Relaxed surfaces of MgGa2O4 (Fd-3m)

Miller indices refer to the conventional cell with roughly a = 8.3 Å. A slab's termination, or an adsorbate's site, needn't be the most stable one. Unless it was free, the lattice is the bulk crystal's, which may come from another functional.

A (100) slab with OH added as an adsorbate (Ga16HMg8O33, net moment 1 μB), relaxed in HSE06+D4 with the first 29 atoms held:
58
Lattice="8.3394 0 0 0 8.3394 0 0 0 22.6594" pbc="T T F"
Mg 1.774 8.044 6.49
O 1.88 1.923 6.765
O 0.2 3.974 6.812
O 6.063 6.445 6.813
O 4.045 8.143 6.777
O 8.253 0.055 6.99
O 6.383 1.856 7.001
Ga 8.312 2.097 7.023
Ga 2.048 4.101 7.022
O 3.935 4.296 6.996
O 2.148 6.184 6.984
Ga 4.188 6.227 7.027
Ga 6.168 8.302 7.021
Mg 7.305 5.218 7.8
Mg 3.246 1.16 7.955
O 6.349 0.094 8.943
O 8.245 1.991 8.943
O 2.179 4.264 8.943
O 4.076 6.16 8.943
Ga 0 0 9.037
Ga 6.255 2.085 9.037
Ga 4.17 4.17 9.037
Ga 2.085 6.255 9.037
O 4.264 2.179 9.131
O 6.16 4.076 9.131
O 0.094 6.349 9.131
O 1.991 8.245 9.131
Mg 1.042 3.127 10.08
Mg 5.212 7.297 10.08
O 6.17 2.177 11.034
O 4.255 4.093 11.032
Ga 6.285 4.189 11.047
O 0.124 8.176 11.023
O 4.078 0.129 11.131
O 2.23 2 11.126
Ga 4.193 2.12 11.127
Ga 0.025 6.193 11.055
O 6.392 6.209 11.135
O 1.989 6.32 11.068
Ga 2.094 8.311 11.138
O 8.248 4.283 11.203
Mg 7.292 0.902 12.119
Mg 3.065 5.157 12.328
Ga 1.95 2.089 13.021
O 6.279 4.393 12.975
Ga 6.062 6.367 13.022
O 2.267 0.233 13.105
O 0.038 2.122 13.089
Ga 4.164 8.333 13.063
O 4.209 2.005 13.178
Ga 8.321 3.987 13.338
O 7.986 5.949 13.269
O 4.233 6.427 13.261
O 6.071 8.248 13.29
O 1.887 3.93 13.378
Mg 5.814 2.796 13.979
O 7.305 3.524 15.069
H 7.848 3.004 15.661
